Relaxed structures from a DFT study of interstitial Cl in amorphous In-Ga-Zn oxide (In:Ga:Zn = 1:2:1)

They can include metastable forms and reference structures, such as a clean host or a free molecule. Learned potentials proposed many of the starting structures, and made any amorphous part.

A periodic cell (ClGa36In18O99Zn18, charge -1), relaxed in r2SCAN:
172
Lattice="12.8828 0 0 0 12.8828 0 0 0 12.8828" pbc="T T T"
O 11.412 0.096 0.048
O 3.63 5.691 0.211
O 3.338 2.692 0.605
Ga 1.184 9.246 0.574
O 12.726 5.219 0.821
O 9.298 6.896 0.795
Ga 4.559 7.26 0.769
Zn 4.797 1.402 1.012
In 1.699 6.333 1.02
O 6.35 6.718 1.065
In 10.926 8.156 1.115
O 10.243 10.143 1.102
In 8.197 10.531 1.141
O 8.609 1.953 1.278
Ga 9.244 3.732 1.369
Ga 6.217 4.845 1.44
Zn 12.211 1.056 1.544
O 2.388 10.211 1.536
Ga 2.293 12.024 1.471
O 0.194 8.088 1.627
Ga 5.263 11.27 1.719
O 6.919 12.126 1.668
O 3.182 7.559 1.939
O 3.987 12.598 1.934
O 7.857 4.659 2.179
O 0.995 0.123 2.276
Zn 8.11 6.986 2.327
Zn 3.24 3.727 2.44
Ga 12.505 4.403 2.532
O 5.214 9.647 2.521
Ga 7.603 1.068 2.604
O 5.857 1.65 2.606
O 10.601 3.869 2.607
O 4.929 4.728 2.744
O 1.709 4.934 2.669
O 7.963 9.092 2.797
O 12.813 2.577 2.872
Zn 3.335 9.16 2.963
O 11.082 0.42 3.23
O 10.978 8.028 3.238
Ga 12.722 8.597 3.394
Ga 1.332 1.574 3.52
O 3.011 2.226 3.642
O 0.48 10.264 3.823
Zn 12.548 11.982 3.78
Ga 6.354 9.051 3.93
Zn 4.585 1.067 4.015
O 8.757 6.453 4.013
O 10.708 10.771 3.995
O 8.102 12.744 3.958
In 10.655 2.306 4.054
O 8.467 2.47 4.095
O 12.305 5.404 4.081
Zn 8.238 4.414 4.194
Ga 5.174 5.637 4.323
O 5.373 7.488 4.38
In 9.533 9.128 4.413
Ga 9.828 12.259 4.443
O 1.016 7.748 4.489
In 1.469 5.737 4.642
Zn 10.661 6.171 4.609
O 0.702 0.562 4.914
O 3.262 9.422 4.856
O 3.648 12.473 5.032
O 5.839 10.506 5.072
O 6.642 5.028 5.299
O 3.586 5.588 5.28
O 7.659 8.747 5.42
In 1.305 9.54 5.639
In 7.78 1.128 5.711
O 5.602 1.757 5.715
O 1.359 3.891 5.685
O 10.002 0.696 5.769
O 11.305 2.927 5.936
O 10.256 7.742 5.926
Ga 4.184 10.843 5.891
Ga 2.123 0.138 6.002
O 9.389 4.966 5.959
In 8.087 6.706 6.036
In 4.02 7.69 6.121
O 9.086 11.001 6.088
Ga 7.264 10.67 6.236
Zn 6.358 3.516 6.541
O 1.541 11.394 6.635
In 3.09 3.606 6.748
Ga 12.872 3.507 6.803
O 6.853 12.488 6.854
O 12.61 9.354 7.006
Ga 4.837 0.738 7.108
Ga 11.312 1.142 7.073
O 3.019 1.441 7.055
O 7.957 2.636 7.232
Cl 1.822 6.907 7.188
Ga 9.966 3.843 7.275
O 3.771 9.472 7.264
Ga 11.04 8.466 7.382
O 0.193 1.738 7.455
O 5.475 7.046 7.47
O 4.39 11.846 7.545
O 4.86 3.917 7.623
O 11.424 12.236 7.661
O 11.873 4.691 7.792
Ga 9.76 11.409 7.771
O 6.896 9.971 7.913
O 8.068 7.122 8.124
In 0.139 11.032 8.19
O 10.35 2.21 8.268
Ga 6.577 8.248 8.344
O 1.903 3.806 8.545
O 10.216 9.755 8.477
Zn 5.212 5.465 8.652
Ga 3.361 10.35 8.828
O 5.528 0.99 8.912
O 11.175 7.359 8.871
In 6.2 11.758 8.852
O 8.726 12.443 8.944
O 9.38 4.473 8.985
In 8.467 1.671 9.077
Ga 12.077 5.824 9.206
In 1.199 1.809 9.253
O 1.891 11.365 9.303
Ga 8.327 5.869 9.459
Ga 2.251 5.073 9.825
O 2.846 8.697 9.794
O 6.702 5.11 9.896
O 0.862 6.352 9.89
O 3.834 6.003 9.956
Zn 10.611 3.387 10.108
O 5.933 8.338 10.061
O 0.074 9.507 10.071
O 4.534 10.874 10.164
O 12.861 0.122 10.251
Ga 4.549 1.581 10.345
O 12.541 2.768 10.348
Ga 1.231 8.104 10.442
In 10.918 8.856 10.367
O 2.734 1.307 10.523
Ga 4.222 7.707 10.508
O 4.652 3.384 10.663
O 6.991 11.185 10.672
Zn 8.89 11.558 10.717
O 11.438 5.134 10.818
O 7.521 2.214 10.851
O 10.15 1.672 10.968
Ga 6.482 3.7 11.04
O 8.795 6.709 11.014
O 10.542 10.726 11.125
In 0.902 11.405 11.123
Ga 11.893 1.187 11.417
O 2.051 4.23 11.472
Ga 5.948 9.746 11.483
Zn 3.931 11.957 11.65
O 5.104 0.75 11.972
In 0.013 4.039 12.008
O 11.263 7.605 12.011
Ga 10.186 5.985 12.063
O 4.641 8.343 12.184
Ga 3.837 4.061 12.257
O 1.602 7.91 12.258
Zn 6.663 12.476 12.271
Zn 8.901 1.367 12.361
Zn 2.049 1.59 12.385
Zn 7.715 7.414 12.484
O 7.441 9.271 12.546
O 8.586 12.308 12.52
O 2.237 12.407 12.505
O 9.803 4.252 12.615
O 0.186 2.056 12.801
O 5.858 3.975 12.782
O 0.024 10.528 12.797
O 5.228 11.001 12.761
Ga 11.111 11.211 12.801

A periodic cell (ClGa36In18O99Zn18, charge -1), relaxed in HSE06:
172
Lattice="12.8828 0 0 0 12.8828 0 0 0 12.8828" pbc="T T T"
O 11.405 0.099 0.06
O 3.617 5.654 0.231
O 3.346 2.67 0.6
Ga 1.144 9.248 0.561
O 12.767 5.213 0.837
O 9.307 6.9 0.808
Ga 4.557 7.221 0.762
Zn 4.799 1.358 1.005
In 1.706 6.33 1.028
O 6.347 6.701 1.076
In 10.911 8.176 1.119
O 10.225 10.149 1.093
In 8.188 10.492 1.156
O 8.653 2.014 1.289
Ga 9.302 3.78 1.376
Ga 6.233 4.833 1.437
Ga 2.285 12.008 1.448
Zn 12.218 1.056 1.548
O 2.338 10.198 1.544
O 0.161 8.102 1.623
O 6.88 12.012 1.603
Ga 5.237 11.202 1.681
O 3.182 7.539 1.923
O 3.985 12.556 1.891
O 7.878 4.661 2.169
O 1.002 0.117 2.266
Zn 8.124 6.987 2.343
Zn 3.262 3.733 2.441
O 5.204 9.61 2.529
O 5.881 1.641 2.582
O 10.633 3.887 2.641
Ga 12.548 4.41 2.553
Ga 7.672 1.302 2.71
O 1.726 4.939 2.686
O 4.963 4.719 2.757
O 7.964 9.065 2.813
O 12.836 2.583 2.875
Zn 3.326 9.141 2.942
O 10.968 8.05 3.242
O 11.092 0.454 3.251
Ga 12.716 8.599 3.394
Ga 1.353 1.565 3.499
O 3.029 2.209 3.612
Zn 12.559 11.998 3.801
Ga 6.359 9.043 3.935
O 0.44 10.26 3.86
O 8.095 12.817 3.932
Zn 4.609 1.065 4.008
O 8.78 6.437 4.027
O 10.659 10.802 3.982
In 10.694 2.334 4.072
O 8.48 2.503 4.109
O 12.336 5.412 4.097
Zn 8.252 4.447 4.207
Ga 5.193 5.643 4.331
O 5.41 7.485 4.402
In 9.536 9.15 4.422
Ga 9.813 12.305 4.412
O 1.014 7.749 4.476
Zn 10.692 6.199 4.604
In 1.494 5.748 4.65
O 3.264 9.402 4.836
O 0.732 0.571 4.903
O 3.659 12.441 4.985
O 5.848 10.478 5.086
O 6.656 5.032 5.311
O 3.594 5.643 5.255
O 7.689 8.747 5.432
In 1.323 9.522 5.634
O 5.626 1.726 5.697
O 1.389 3.91 5.71
O 10.001 0.722 5.763
In 7.79 1.097 5.757
O 11.343 2.935 5.943
O 10.275 7.765 5.928
Ga 4.179 10.823 5.863
Ga 2.159 0.118 5.966
O 9.412 4.973 5.989
In 8.133 6.717 6.041
In 4.016 7.686 6.109
O 9.065 11.041 6.099
Ga 7.26 10.662 6.256
Zn 6.351 3.498 6.529
O 1.538 11.393 6.593
Ga 0.022 3.511 6.819
In 3.076 3.548 6.786
O 6.824 12.475 6.875
O 3.055 1.416 7.004
O 12.634 9.355 7.007
Ga 4.868 0.703 7.092
Ga 11.308 1.17 7.078
Cl 1.811 6.899 7.166
O 3.693 9.466 7.234
O 7.9 2.578 7.261
Ga 10.057 3.906 7.311
Ga 11.061 8.482 7.383
O 0.195 1.752 7.483
O 5.436 7.073 7.49
O 4.373 11.822 7.505
O 4.844 3.934 7.584
O 11.427 12.26 7.651
O 11.897 4.706 7.796
Ga 9.765 11.429 7.77
O 6.879 9.965 7.921
O 8.046 7.107 8.122
In 0.142 11.057 8.13
O 10.344 2.243 8.258
Ga 6.57 8.245 8.343
O 10.242 9.777 8.464
O 1.89 3.788 8.562
Zn 5.193 5.469 8.631
Ga 3.324 10.346 8.801
O 5.485 0.951 8.915
O 11.181 7.38 8.873
In 6.149 11.732 8.866
O 8.746 12.464 8.944
O 9.407 4.504 8.998
In 8.482 1.679 9.08
Ga 12.081 5.847 9.212
In 1.15 1.821 9.298
O 1.847 11.355 9.281
Ga 8.305 5.86 9.461
Ga 2.242 5.067 9.831
O 2.846 8.696 9.799
O 6.688 5.083 9.86
O 3.822 5.994 9.949
O 0.873 6.362 9.871
O 5.926 8.339 10.054
O 0.084 9.501 10.082
O 4.501 10.887 10.11
Zn 10.587 3.422 10.167
O 12.845 0.149 10.278
Ga 4.529 1.553 10.351
O 12.517 2.792 10.376
Ga 1.238 8.104 10.449
In 10.947 8.889 10.356
O 2.71 1.311 10.518
Ga 4.221 7.696 10.489
O 4.641 3.353 10.675
O 6.966 11.161 10.672
Zn 8.864 11.572 10.712
O 7.53 2.238 10.835
O 11.465 5.17 10.826
O 10.142 1.699 10.988
Ga 6.463 3.695 11.025
O 8.754 6.65 11.039
O 10.52 10.73 11.121
In 0.864 11.408 11.101
Ga 11.872 1.202 11.443
O 2.038 4.23 11.474
Ga 5.96 9.707 11.488
Zn 3.915 11.931 11.628
O 5.097 0.71 11.961
In 0.008 4.046 12.027
O 11.221 7.644 12.008
Ga 10.195 6.013 12.056
O 4.66 8.276 12.17
Ga 3.827 4.038 12.26
O 1.584 7.906 12.267
Zn 6.645 12.407 12.321
Zn 8.871 1.371 12.37
Zn 2.041 1.573 12.389
Zn 7.705 7.39 12.506
O 8.585 12.329 12.499
O 2.213 12.378 12.482
O 9.908 4.279 12.641
O 7.445 9.249 12.551
O 5.155 10.92 12.726
O 0.18 2.062 12.805
O 5.863 3.995 12.768
O 12.879 10.529 12.772
Ga 11.082 11.224 12.791
